Relaxed structures from a DFT study of interstitial N in a stack of monoclinic ZrO2(010) between TiN(001) electrodes

They can include metastable forms and reference structures, such as a clean host or a free molecule. Learned potentials proposed many of the starting structures, and made any amorphous part.

A periodic cell (N61O112Ti60Zr56, net moment 0.7 μB), relaxed in r2SCAN:
289
Lattice="10.6607 0 0 3.6445 10.1684 0 0.1102 0.0105 29.9772" pbc="T T T"
Ti 9.585 1.476 0.015
Ti 5.544 2.376 0.027
N 5.836 4.413 0.048
Ti 3.761 4.843 0.042
N 12.322 5.245 0.044
Ti 10.236 5.717 0.02
Ti 6.153 6.501 0.048
Ti 4.445 8.974 0.033
Ti 3.137 0.602 0.07
N 7.566 1.895 0.062
Ti 7.871 3.994 0.091
Ti 12.621 7.269 0.074
N 10.586 7.783 0.063
Ti 8.513 8.156 0.074
N 6.445 8.647 0.06
Ti 10.852 9.945 0.098
Ti 5.184 0.174 2.105
N 3.108 0.605 2.094
Ti 1.038 1.012 2.056
N 9.634 1.442 2.086
Ti 7.57 1.874 2.147
N 5.492 2.299 2.11
Ti 3.413 2.737 2.095
N 1.359 3.13 2.075
Ti 9.964 3.543 2.063
N 7.891 3.988 2.102
Ti 5.81 4.404 2.15
N 3.739 4.832 2.106
Ti 12.323 5.246 2.134
N 10.26 5.673 2.097
Ti 8.194 6.113 2.141
N 6.127 6.525 2.111
Ti 4.062 6.939 2.124
N 12.65 7.366 2.119
Ti 10.59 7.785 2.141
N 8.513 8.225 2.126
Ti 6.435 8.65 2.134
N 4.371 9.064 2.088
Ti 12.957 9.5 2.063
N 10.895 9.916 2.142
N 5.173 0.178 4.213
Ti 3.096 0.61 4.186
N 1.036 1.022 4.191
Ti 9.638 1.435 4.207
N 7.562 1.867 4.236
Ti 5.488 2.294 4.223
N 3.421 2.716 4.204
Ti 1.347 3.132 4.219
N 9.947 3.559 4.2
Ti 7.884 3.979 4.227
N 5.809 4.406 4.231
Ti 3.74 4.819 4.213
N 12.326 5.253 4.227
Ti 10.26 5.673 4.211
N 8.195 6.101 4.22
Ti 6.127 6.52 4.216
N 4.056 6.949 4.203
Ti 12.641 7.388 4.228
N 10.577 7.797 4.239
Ti 8.511 8.227 4.228
N 6.438 8.65 4.214
Ti 4.357 9.088 4.206
N 12.961 9.496 4.219
Ti 10.906 9.913 4.234
Ti 5.164 0.198 6.308
N 3.096 0.601 6.327
Ti 1.031 1.042 6.32
Ti 7.557 1.85 6.326
Ti 3.417 2.699 6.307
N 1.348 3.143 6.33
Ti 9.938 3.561 6.331
N 7.872 3.972 6.334
Ti 5.803 4.402 6.333
N 3.731 4.832 6.313
Ti 12.326 5.259 6.324
N 10.261 5.676 6.329
Ti 8.198 6.086 6.301
N 6.124 6.529 6.31
Ti 4.047 6.957 6.276
N 12.641 7.382 6.334
Ti 10.568 7.805 6.346
N 8.498 8.227 6.322
Ti 6.435 8.654 6.296
N 4.367 9.081 6.312
N 10.888 9.917 6.338
N 9.629 1.447 6.351
N 5.487 2.289 6.356
Ti 12.969 9.502 6.364
N 8.187 6.083 8.34
N 4.052 6.957 8.338
N 5.161 0.181 8.402
N 1.024 1.056 8.423
Ti 9.639 1.484 8.445
N 3.41 2.705 8.398
Ti 1.352 3.142 8.404
Ti 7.894 3.941 8.409
Ti 3.727 4.849 8.376
Ti 10.199 5.638 8.449
Ti 6.121 6.551 8.38
Ti 12.71 7.376 8.375
Ti 8.43 8.263 8.366
Ti 4.422 9.036 8.373
Ti 10.846 9.968 8.385
Ti 3.1 0.625 8.463
N 7.542 1.838 8.477
Ti 5.443 2.236 8.455
N 9.931 3.554 8.47
N 5.805 4.41 8.468
N 12.348 5.29 8.493
N 10.543 7.814 8.474
N 6.431 8.641 8.461
N 12.997 9.492 8.54
O 2.94 0.444 10.423
O 3.755 4.86 10.369
N 10.329 5.706 10.443
O 6.179 6.528 10.381
O 4.445 8.965 10.389
O 11.897 3.352 10.516
O 7.8 3.749 10.534
O 8.366 8.235 10.476
O 11.055 9.821 10.455
O 9.483 1.439 10.611
O 5.585 2.405 10.573
O 12.557 7.468 10.614
Zr 5.742 4.563 10.696
Zr 10.293 7.795 10.677
Zr 12.495 5.38 10.929
Zr 13.248 9.495 10.874
Zr 6.407 8.506 11.037
Zr 7.288 1.581 11.224
Zr 9.688 3.955 11.387
Zr 1.711 1.591 11.497
O 0.653 0.172 12.632
O 10.903 2.687 12.686
O 5.636 4.716 12.735
O 11.039 5.109 12.723
O 10.502 7.776 12.73
O 6.141 0.604 12.79
O 8.447 5.082 12.8
O 2.813 5.248 12.783
O 5.453 7.569 12.77
O 7.005 9.668 12.786
O 12.393 9.884 12.761
O 2.865 2.344 12.935
O 8.15 2.475 12.947
Zr 4.455 1.179 13.714
Zr 9.896 1.252 13.763
Zr 4.329 6.114 13.775
Zr 9.679 6.231 13.891
Zr 1.529 3.941 14.04
Zr 7.05 4.028 14.065
Zr 10.872 9.307 14.11
Zr 5.594 9.109 14.172
O 5.02 2.869 14.696
O 3.93 7.918 14.8
O 9.283 8.024 14.878
O 10.322 2.846 15.052
O 0.695 0.288 15.284
O 3.392 0.278 15.266
O 8.69 0.323 15.286
O 2.902 5.271 15.28
O 5.563 5.311 15.261
O 10.882 5.306 15.296
O 8.205 5.358 15.306
O 6.024 0.318 15.385
O 11.929 7.972 15.548
O 2.28 2.845 15.62
O 6.599 7.966 15.632
O 7.539 2.912 15.717
Zr 4.074 3.848 16.255
Zr 13.632 9.033 16.26
Zr 8.329 9.062 16.342
Zr 9.343 3.888 16.414
Zr 2.066 1.166 16.785
Zr 7.399 1.168 16.824
Zr 6.679 6.241 16.787
Zr 12.024 6.261 16.775
O 3.042 7.335 17.443
O 3.882 2.178 17.456
O 8.356 7.341 17.492
O 9.145 2.206 17.571
O 5.212 4.838 17.802
O 10.547 4.871 17.842
O 4.294 9.911 17.817
O 2.548 4.847 17.928
O 6.947 9.942 17.935
O 9.621 9.924 17.887
O 12.292 9.921 17.941
O 7.877 4.861 17.958
O 1.16 2.236 18.245
O 6.495 2.238 18.302
O 5.693 7.283 18.279
O 11.031 7.318 18.268
Zr 3.948 6.203 18.907
Zr 4.769 1.149 18.983
Zr 10.104 1.105 18.973
Zr 9.293 6.242 18.951
Zr 6.557 3.98 19.39
Zr 11.9 3.968 19.374
Zr 5.7 9.029 19.368
Zr 11.019 9.062 19.409
O 4.792 2.911 20.059
O 10.149 2.864 20.084
O 3.943 7.948 20.069
O 9.287 7.962 20.13
O 0.854 0.244 20.48
O 3.508 0.251 20.507
O 6.166 0.271 20.538
O 8.828 0.252 20.538
O 10.653 5.346 20.478
O 2.649 5.376 20.454
O 5.318 5.363 20.51
O 7.992 5.367 20.469
O 2.162 2.872 20.831
O 7.431 2.89 20.897
O 6.635 7.984 20.893
O 11.905 7.974 20.913
Zr 9.207 3.914 21.511
Zr 3.873 3.969 21.52
Zr 13.694 8.973 21.521
Zr 8.363 9.017 21.578
Zr 2.116 1.13 21.985
Zr 6.6 6.245 22.002
Zr 11.894 6.212 21.994
Zr 7.397 1.208 22.093
O 9.125 2.243 22.714
O 3.823 2.28 22.664
O 2.875 7.337 22.736
O 8.29 7.343 22.841
O 10.501 4.769 22.969
O 4.236 9.908 22.983
O 9.532 10.053 23.026
O 2.49 4.802 23.103
O 5.16 4.824 23.07
O 7.789 4.83 23.117
O 1.049 2.245 23.317
O 5.487 7.337 23.32
O 6.89 10.091 23.379
O 10.895 7.253 23.494
O 12.14 10.081 23.505
O 6.463 2.321 23.582
Zr 10.165 1.159 24.144
Zr 9.273 5.948 24.134
Zr 4.737 1.393 24.249
Zr 3.851 6.193 24.154
Zr 10.609 9.003 24.536
Zr 12.046 3.797 24.616
Zr 5.549 8.937 24.577
Zr 6.391 4.19 24.706
O 2.722 2.61 25.515
O 10.243 2.62 25.523
O 4.03 7.784 25.495
O 5.635 0.053 25.623
O 0.873 0.275 25.585
O 5.167 2.862 25.643
O 10.653 4.985 25.577
O 5.189 5.522 25.632
O 2.396 5.658 25.608
O 7.964 5.193 25.703
O 9.643 7.382 25.667
O 6.921 8.227 25.797
O 11.964 8.669 25.98
Zr 11.511 6.639 26.54
Zr 7.847 6.954 26.936
Zr 3.767 2.998 27.306
Zr 4.305 6.754 27.288
Zr 10.133 3.642 27.385
Zr 1.28 0.86 27.551
Zr 5.401 0.183 27.712
O 3.313 0.846 27.733
O 9.877 1.34 27.84
O 1.449 3.019 27.837
Zr 12.869 9.455 27.769
O 10.326 5.666 27.922
O 12.919 7.3 27.936
O 4.362 9.038 27.92
O 5.526 2.224 28.024
O 3.837 4.874 27.956
O 6.183 6.59 27.985
O 8.679 8.357 28.044
O 10.997 10.072 28.024
N 10.046 3.573 29.816
N 1.176 0.99 29.857
N 3.534 2.755 29.908
N 4.179 6.942 29.927
N 13.05 9.482 29.915
N 5.284 0.192 29.962
Ti 1.458 3.225 29.964
N 8.3 6.112 29.963

A periodic cell (N61O112Ti60Zr56, net moment 0.7 μB), relaxed in r2SCAN:
289
Lattice="10.6607 0 0 3.6445 10.1684 0 0.1102 0.0105 29.9772" pbc="T T T"
Ti 9.572 1.442 0.018
Ti 5.537 2.338 0.029
N 5.83 4.375 0.049
Ti 3.753 4.81 0.04
N 12.318 5.209 0.047
Ti 10.23 5.679 0.024
N 8.183 6.061 0.002
Ti 6.146 6.461 0.048
Ti 4.439 8.934 0.036
Ti 3.133 0.56 0.075
N 7.557 1.857 0.062
Ti 7.863 3.959 0.092
Ti 12.611 7.237 0.076
N 10.577 7.744 0.068
Ti 8.507 8.111 0.081
N 6.437 8.608 0.067
Ti 10.84 9.902 0.1
Ti 5.173 0.129 2.106
N 3.1 0.559 2.097
Ti 1.03 0.966 2.05
N 9.626 1.4 2.08
Ti 7.56 1.831 2.143
N 5.482 2.254 2.11
Ti 3.405 2.693 2.095
N 1.351 3.087 2.072
Ti 9.954 3.505 2.074
N 7.88 3.946 2.105
N 3.731 4.788 2.105
Ti 12.315 5.204 2.135
N 10.249 5.631 2.104
Ti 8.182 6.068 2.143
N 6.118 6.478 2.119
Ti 4.054 6.896 2.126
N 12.641 7.324 2.118
Ti 10.576 7.739 2.146
N 8.504 8.178 2.137
Ti 6.431 8.598 2.143
N 4.363 9.019 2.088
Ti 12.948 9.458 2.069
N 10.886 9.871 2.142
Ti 5.802 4.363 2.155
N 5.164 0.125 4.214
Ti 3.088 0.558 4.186
N 1.028 0.97 4.184
Ti 9.632 1.382 4.187
N 7.553 1.815 4.225
Ti 5.475 2.241 4.223
N 3.409 2.662 4.202
Ti 1.343 3.08 4.205
N 9.936 3.511 4.193
Ti 7.865 3.936 4.234
N 5.795 4.353 4.238
Ti 3.726 4.767 4.217
N 12.314 5.205 4.221
Ti 10.243 5.632 4.217
N 8.182 6.049 4.243
Ti 6.117 6.46 4.23
N 4.043 6.897 4.202
Ti 12.63 7.337 4.222
N 10.565 7.747 4.245
Ti 8.501 8.167 4.242
N 6.428 8.593 4.222
Ti 4.35 9.034 4.204
N 12.953 9.446 4.211
Ti 10.894 9.865 4.228
Ti 5.153 0.128 6.312
N 3.088 0.533 6.324
Ti 1.022 0.98 6.308
N 9.624 1.389 6.338
Ti 7.556 1.803 6.313
N 5.473 2.225 6.348
Ti 3.399 2.631 6.307
N 1.338 3.085 6.324
Ti 9.936 3.485 6.298
N 7.854 3.914 6.328
Ti 5.77 4.34 6.337
N 3.706 4.773 6.31
Ti 12.294 5.206 6.31
N 10.243 5.628 6.335
N 6.106 6.459 6.33
Ti 4.029 6.901 6.272
N 12.628 7.332 6.338
Ti 10.563 7.766 6.349
N 8.489 8.162 6.338
Ti 6.424 8.588 6.304
N 4.36 9.017 6.305
Ti 12.97 9.453 6.339
N 10.883 9.866 6.329
Ti 8.187 6.015 6.356
N 4.03 6.885 8.337
N 5.154 0.1 8.416
N 1.02 0.983 8.408
Ti 5.427 2.148 8.436
N 3.395 2.623 8.393
Ti 1.329 3.066 8.428
N 9.924 3.498 8.393
Ti 7.88 3.803 8.374
Ti 3.629 4.822 8.357
Ti 10.272 5.565 8.429
Ti 6.04 6.454 8.382
Ti 12.69 7.346 8.394
Ti 8.443 8.232 8.363
Ti 4.402 8.96 8.367
Ti 10.879 9.952 8.373
Ti 3.081 0.543 8.454
Ti 9.653 1.425 8.464
N 7.549 1.794 8.455
N 5.731 4.33 8.476
N 12.289 5.236 8.486
N 8.169 5.983 8.456
N 10.546 7.811 8.454
N 6.429 8.536 8.462
N 13 9.441 8.506
O 2.929 0.288 10.384
O 3.573 4.894 10.364
N 10.275 5.859 10.431
O 4.445 8.785 10.353
O 11.104 9.887 10.449
O 9.491 1.337 10.543
O 5.638 2.258 10.527
O 1.373 3.261 10.468
O 7.655 3.794 10.53
O 6.206 6.336 10.451
O 12.549 7.457 10.616
O 8.36 7.952 10.595
Zr 5.386 4.283 10.739
Zr 8.241 5.714 10.71
Zr 10.455 7.946 10.699
Zr 12.235 5.242 11.038
Zr 13.353 9.509 10.969
Zr 6.348 8.501 11.079
Zr 7.476 1.672 11.268
Zr 1.922 1.645 11.531
O 0.623 0.151 12.47
O 3.503 2.319 12.467
O 5.524 4.68 12.725
O 10.571 7.862 12.75
O 6.239 0.632 12.798
O 10.891 5.151 12.826
O 2.706 5.294 12.824
O 8.082 5.622 12.782
O 5.403 7.595 12.767
O 6.992 9.674 12.781
O 12.426 10.032 12.77
O 8.154 2.6 13.044
O 11.549 2.566 13.055
Zr 4.556 1.201 13.691
Zr 9.989 1.42 13.734
Zr 4.26 6.16 13.762
Zr 9.607 6.343 13.877
Zr 6.992 4.08 14.077
Zr 10.94 9.4 14.133
Zr 12.028 4.187 14.222
Zr 5.604 9.146 14.184
O 5.086 2.916 14.729
O 3.922 7.985 14.802
O 9.299 8.138 14.867
O 10.245 3.018 15.055
O 0.734 0.377 15.236
O 5.524 5.396 15.243
O 3.425 0.323 15.261
O 8.765 0.447 15.285
O 2.875 5.379 15.342
O 8.176 5.405 15.301
O 6.092 0.382 15.422
O 10.803 5.48 15.401
O 2.342 2.885 15.565
O 6.604 8.025 15.632
O 11.946 8.089 15.591
O 7.5 3.022 15.784
Zr 4.084 3.898 16.231
Zr 13.657 9.133 16.255
Zr 8.355 9.136 16.352
Zr 9.291 4.008 16.47
Zr 2.104 1.243 16.765
Zr 7.424 1.254 16.831
Zr 6.667 6.308 16.778
Zr 12.022 6.388 16.839
O 3.897 2.251 17.464
O 3.052 7.436 17.474
O 8.365 7.399 17.483
O 9.158 2.294 17.59
O 5.208 4.901 17.797
O 4.317 9.992 17.797
O 10.533 4.952 17.9
O 6.963 10.01 17.939
O 9.631 9.99 17.911
O 2.532 4.938 17.954
O 7.861 4.946 17.978
O 12.311 10.001 17.957
O 1.174 2.314 18.23
O 6.507 2.292 18.335
O 5.701 7.348 18.282
O 11.023 7.411 18.309
Zr 3.952 6.266 18.91
Zr 4.773 1.211 18.992
Zr 10.122 1.175 18.97
Zr 9.281 6.325 18.98
Zr 6.551 4.04 19.399
Zr 11.897 4.036 19.38
Zr 5.709 9.094 19.366
Zr 11.023 9.157 19.43
O 10.157 2.92 20.099
O 4.786 2.977 20.064
O 3.952 8.01 20.074
O 9.284 8.041 20.152
O 0.859 0.304 20.477
O 3.507 0.31 20.513
O 2.648 5.438 20.472
O 5.315 5.426 20.516
O 7.991 5.428 20.483
O 10.646 5.413 20.5
O 6.161 0.346 20.561
O 8.832 0.318 20.553
O 2.159 2.932 20.842
O 7.425 2.955 20.915
O 6.631 8.044 20.901
O 11.902 8.039 20.929
Zr 3.87 4.025 21.525
Zr 9.206 3.967 21.517
Zr 13.694 9.024 21.517
Zr 8.353 9.081 21.597
Zr 2.112 1.189 21.984
Zr 6.599 6.302 22.007
Zr 11.894 6.266 21.999
Zr 7.39 1.269 22.108
O 3.824 2.33 22.67
O 9.118 2.298 22.727
O 2.875 7.391 22.745
O 8.285 7.396 22.856
O 10.505 4.811 22.976
O 4.226 9.96 22.985
O 9.525 10.104 23.043
O 2.486 4.852 23.117
O 5.157 4.875 23.075
O 7.787 4.88 23.119
O 1.043 2.29 23.326
O 5.48 7.386 23.328
O 6.878 10.143 23.386
O 10.89 7.298 23.503
O 12.124 10.139 23.536
O 6.449 2.372 23.594
Zr 9.274 5.987 24.132
Zr 10.15 1.204 24.151
Zr 3.846 6.24 24.155
Zr 4.717 1.446 24.267
Zr 10.601 9.043 24.543
Zr 12.056 3.831 24.619
Zr 5.522 8.991 24.573
Zr 6.389 4.23 24.703
O 2.748 2.62 25.493
O 10.231 2.652 25.535
O 4.021 7.816 25.505
O 5.626 0.089 25.632
O 0.84 0.304 25.602
O 10.654 5.011 25.573
O 5.199 5.574 25.632
O 2.407 5.683 25.63
O 5.178 2.91 25.665
O 7.961 5.229 25.699
O 9.628 7.409 25.676
O 6.899 8.316 25.811
O 11.961 8.675 25.98
Zr 11.495 6.65 26.544
Zr 7.792 6.988 26.896
Zr 3.767 2.977 27.309
Zr 4.284 6.744 27.283
Zr 10.139 3.639 27.393
Zr 1.273 0.835 27.583
Zr 5.385 0.148 27.714
O 3.307 0.82 27.733
O 9.866 1.317 27.845
O 1.451 2.993 27.834
Zr 12.863 9.443 27.761
O 10.356 5.642 27.939
O 12.906 7.289 27.944
O 4.351 9.008 27.929
O 5.519 2.184 28.029
O 3.839 4.851 27.956
O 6.168 6.582 27.99
O 10.982 10.026 28.035
O 8.669 8.319 28.057
N 10.04 3.539 29.818
N 1.169 0.953 29.861
N 3.527 2.719 29.912
N 4.171 6.906 29.934
N 13.04 9.45 29.915
N 5.275 0.152 29.968
Ti 1.456 3.192 29.969

A periodic cell (N61O112Ti60Zr56, net moment 0.7 μB), relaxed in r2SCAN:
289
Lattice="10.6607 0 0 3.6445 10.1684 0 0.1102 0.0105 29.9772" pbc="T T T"
Ti 9.674 1.456 0.02
Ti 5.637 2.372 0.023
Ti 1.436 3.203 -0.003
N 5.928 4.402 0.047
Ti 3.848 4.835 0.046
Ti 10.329 5.707 0.034
N 8.281 6.087 0.002
Ti 6.241 6.486 0.046
Ti 4.526 8.96 0.035
Ti 3.218 0.588 0.072
N 7.655 1.884 0.064
Ti 7.966 3.986 0.096
N 12.414 5.233 0.053
Ti 12.708 7.264 0.074
N 10.672 7.771 0.065
Ti 8.603 8.133 0.07
N 6.533 8.633 0.059
Ti 10.945 9.933 0.097
Ti 5.284 0.16 2.103
N 3.208 0.591 2.091
Ti 1.136 0.998 2.063
N 9.734 1.427 2.093
Ti 7.671 1.859 2.148
N 5.593 2.286 2.107
Ti 3.514 2.724 2.099
N 1.459 3.116 2.082
Ti 10.064 3.53 2.071
N 7.993 3.973 2.11
Ti 5.91 4.392 2.15
N 3.84 4.819 2.11
Ti 12.425 5.232 2.136
N 10.361 5.659 2.11
Ti 8.295 6.098 2.148
N 6.226 6.511 2.109
Ti 4.158 6.925 2.126
N 12.749 7.353 2.122
Ti 10.689 7.773 2.148
N 8.612 8.21 2.12
Ti 6.535 8.633 2.134
N 4.469 9.05 2.088
Ti 13.055 9.485 2.061
N 10.996 9.902 2.143
N 5.287 0.163 4.21
Ti 3.21 0.592 4.174
N 1.15 1.004 4.195
Ti 9.75 1.422 4.216
N 7.677 1.852 4.236
Ti 5.603 2.279 4.223
N 3.535 2.698 4.203
Ti 1.458 3.116 4.227
N 10.061 3.542 4.214
Ti 8.001 3.962 4.236
N 5.924 4.389 4.231
Ti 3.851 4.807 4.216
N 12.44 5.237 4.235
Ti 10.378 5.652 4.224
N 8.308 6.085 4.224
Ti 6.237 6.503 4.218
N 4.167 6.935 4.207
Ti 12.755 7.371 4.229
N 10.69 7.782 4.242
Ti 8.624 8.212 4.224
N 6.55 8.635 4.21
Ti 4.468 9.071 4.201
N 13.074 9.48 4.224
Ti 11.023 9.899 4.234
Ti 5.29 0.178 6.299
N 3.225 0.579 6.325
Ti 1.162 1.013 6.322
Ti 7.682 1.833 6.327
Ti 3.541 2.666 6.302
N 1.475 3.12 6.335
N 8 3.956 6.339
Ti 5.93 4.38 6.33
N 3.86 4.812 6.308
N 10.388 5.661 6.345
Ti 8.328 6.073 6.3
N 6.249 6.513 6.305
Ti 4.169 6.953 6.282
N 12.768 7.369 6.334
Ti 10.698 7.785 6.344
N 8.626 8.209 6.318
Ti 6.559 8.645 6.282
N 4.494 9.065 6.324
N 11.016 9.9 6.343
N 9.756 1.43 6.359
N 5.615 2.27 6.353
Ti 10.065 3.547 6.354
Ti 12.457 5.244 6.351
Ti 13.098 9.483 6.376
N 4.187 6.947 8.346
N 5.3 0.164 8.382
N 1.165 1.03 8.426
Ti 9.743 1.454 8.44
Ti 5.59 2.215 8.45
N 3.549 2.675 8.393
Ti 1.502 3.075 8.403
Ti 8.008 3.937 8.406
Ti 3.904 4.806 8.352
N 8.326 6.072 8.352
Ti 6.247 6.539 8.363
Ti 12.847 7.41 8.381
Ti 8.575 8.246 8.371
N 6.572 8.614 8.421
Ti 4.569 9.033 8.419
Ti 10.985 9.943 8.399
Ti 3.252 0.584 8.509
N 7.675 1.826 8.468
N 10.058 3.541 8.524
N 5.948 4.384 8.472
N 12.5 5.26 8.463
Ti 10.327 5.639 8.453
N 10.689 7.79 8.489
N 13.134 9.493 8.566
O 6.242 6.484 10.338
O 3.142 0.362 10.4
O 3.927 4.785 10.376
O 8.563 8.292 10.378
O 4.617 9.025 10.423
O 1.365 3.241 10.502
N 10.555 5.656 10.494
O 11.172 9.789 10.467
O 5.741 2.385 10.561
O 7.96 3.795 10.592
O 12.709 7.486 10.631
O 9.563 1.466 10.667
Zr 5.898 4.527 10.73
Zr 2.023 5.355 10.7
Zr 10.448 7.752 10.757
Zr 13.403 9.492 10.946
Zr 9.94 3.752 11.159
Zr 6.651 8.312 11.16
Zr 7.355 1.511 11.321
Zr 1.856 1.424 11.509
O 7.735 7.018 12.515
O 0.543 0.132 12.627
O 3.137 2.235 12.7
O 11.07 2.654 12.739
O 5.517 4.751 12.743
O 6.082 0.556 12.804
O 2.368 5.283 12.766
O 5.085 7.56 12.751
O 10.589 7.748 12.805
O 6.828 9.679 12.813
O 12.318 10.026 12.762
O 10.012 4.853 12.928
O 7.987 2.585 13.048
Zr 4.369 1.074 13.725
Zr 4.045 6.112 13.722
Zr 9.068 6.494 13.721
Zr 9.859 1.289 13.79
Zr 6.628 3.801 14.203
Zr 11.676 4.17 14.153
Zr 5.406 9.045 14.163
Zr 10.827 9.318 14.153
O 4.866 2.846 14.754
O 3.755 7.894 14.858
O 9.167 8.165 14.894
O 10.121 2.903 15.079
O 7.873 5.275 15.094
O 0.57 0.296 15.258
O 3.253 0.265 15.293
O 8.61 0.374 15.307
O 5.218 5.322 15.286
O 2.579 5.355 15.277
O 5.941 0.364 15.432
O 10.565 5.443 15.374
O 2.076 2.877 15.508
O 6.463 7.95 15.601
O 11.786 8.056 15.631
O 7.338 2.922 15.865
Zr 3.778 3.925 16.259
Zr 13.509 9.057 16.306
Zr 9.121 3.985 16.408
Zr 8.195 9.109 16.382
Zr 1.928 1.213 16.748
Zr 6.464 6.26 16.757
Zr 11.821 6.314 16.782
Zr 7.286 1.154 16.876
O 3.715 2.228 17.435
O 8.206 7.334 17.446
O 2.882 7.362 17.487
O 9.041 2.257 17.581
O 5.038 4.856 17.813
O 4.176 9.953 17.807
O 2.388 4.864 17.903
O 7.699 4.904 17.907
O 10.371 4.89 17.876
O 9.483 9.939 17.923
O 6.815 9.982 17.94
O 12.178 9.944 17.982
O 1.045 2.268 18.243
O 6.369 2.235 18.348
O 5.55 7.316 18.26
O 10.869 7.36 18.298
Zr 3.806 6.234 18.91
Zr 4.626 1.192 18.979
Zr 9.987 1.152 18.972
Zr 9.142 6.289 18.951
Zr 6.42 4.002 19.381
Zr 11.763 3.994 19.377
Zr 5.58 9.06 19.377
Zr 10.889 9.091 19.451
O 4.659 2.949 20.049
O 10.045 2.887 20.104
O 3.835 7.98 20.081
O 9.157 7.997 20.148
O 2.529 5.399 20.446
O 7.868 5.388 20.442
O 0.744 0.275 20.484
O 3.392 0.284 20.506
O 5.202 5.393 20.519
O 10.529 5.384 20.486
O 6.038 0.308 20.56
O 8.712 0.288 20.561
O 2.053 2.908 20.841
O 7.316 2.928 20.903
O 6.528 8.015 20.889
O 11.805 8 20.923
Zr 3.77 4.001 21.529
Zr 9.098 3.954 21.515
Zr 13.586 9.01 21.533
Zr 8.251 9.067 21.608
Zr 2.022 1.164 21.976
Zr 11.805 6.227 21.991
Zr 6.509 6.277 21.993
Zr 7.3 1.243 22.095
O 3.747 2.305 22.666
O 9.032 2.286 22.729
O 2.793 7.361 22.741
O 8.201 7.371 22.842
O 10.428 4.787 22.962
O 4.148 9.948 22.988
O 9.456 10.077 23.044
O 2.413 4.826 23.109
O 5.085 4.854 23.075
O 7.721 4.864 23.098
O 0.979 2.273 23.333
O 5.407 7.371 23.319
O 6.81 10.11 23.355
O 10.822 7.288 23.477
O 12.074 10.111 23.499
O 6.376 2.355 23.585
Zr 10.085 1.206 24.15
Zr 9.225 5.979 24.122
Zr 3.784 6.221 24.154
Zr 4.654 1.435 24.273
Zr 10.568 9.036 24.541
Zr 12.015 3.797 24.645
Zr 5.449 8.979 24.56
Zr 6.345 4.233 24.694
O 2.717 2.563 25.51
O 10.216 2.652 25.543
O 3.969 7.8 25.509
O 5.62 0.101 25.631
O 0.775 0.289 25.603
O 10.618 5.016 25.57
O 2.375 5.626 25.62
O 5.167 5.579 25.621
O 5.141 2.911 25.657
O 7.905 5.279 25.669
O 9.618 7.407 25.662
O 6.848 8.366 25.81
O 11.944 8.679 25.973
Zr 11.509 6.65 26.534
Zr 7.804 7.058 26.867
Zr 3.797 2.989 27.326
Zr 4.338 6.753 27.296
Zr 10.19 3.637 27.426
Zr 1.342 0.846 27.551
Zr 5.47 0.188 27.729
O 3.374 0.835 27.748
Zr 12.935 9.446 27.738
O 1.52 3.005 27.846
O 9.949 1.339 27.863
O 12.959 7.302 27.923
O 4.433 9.026 27.921
O 5.583 2.225 28.02
O 3.896 4.868 27.959
O 10.447 5.641 27.954
O 6.227 6.581 27.985
O 8.737 8.346 28.036
O 11.072 10.076 28.023
N 10.138 3.56 29.835
N 1.262 0.976 29.857
N 3.62 2.746 29.912
N 4.261 6.931 29.924
N 13.135 9.471 29.902
N 5.37 0.182 29.964
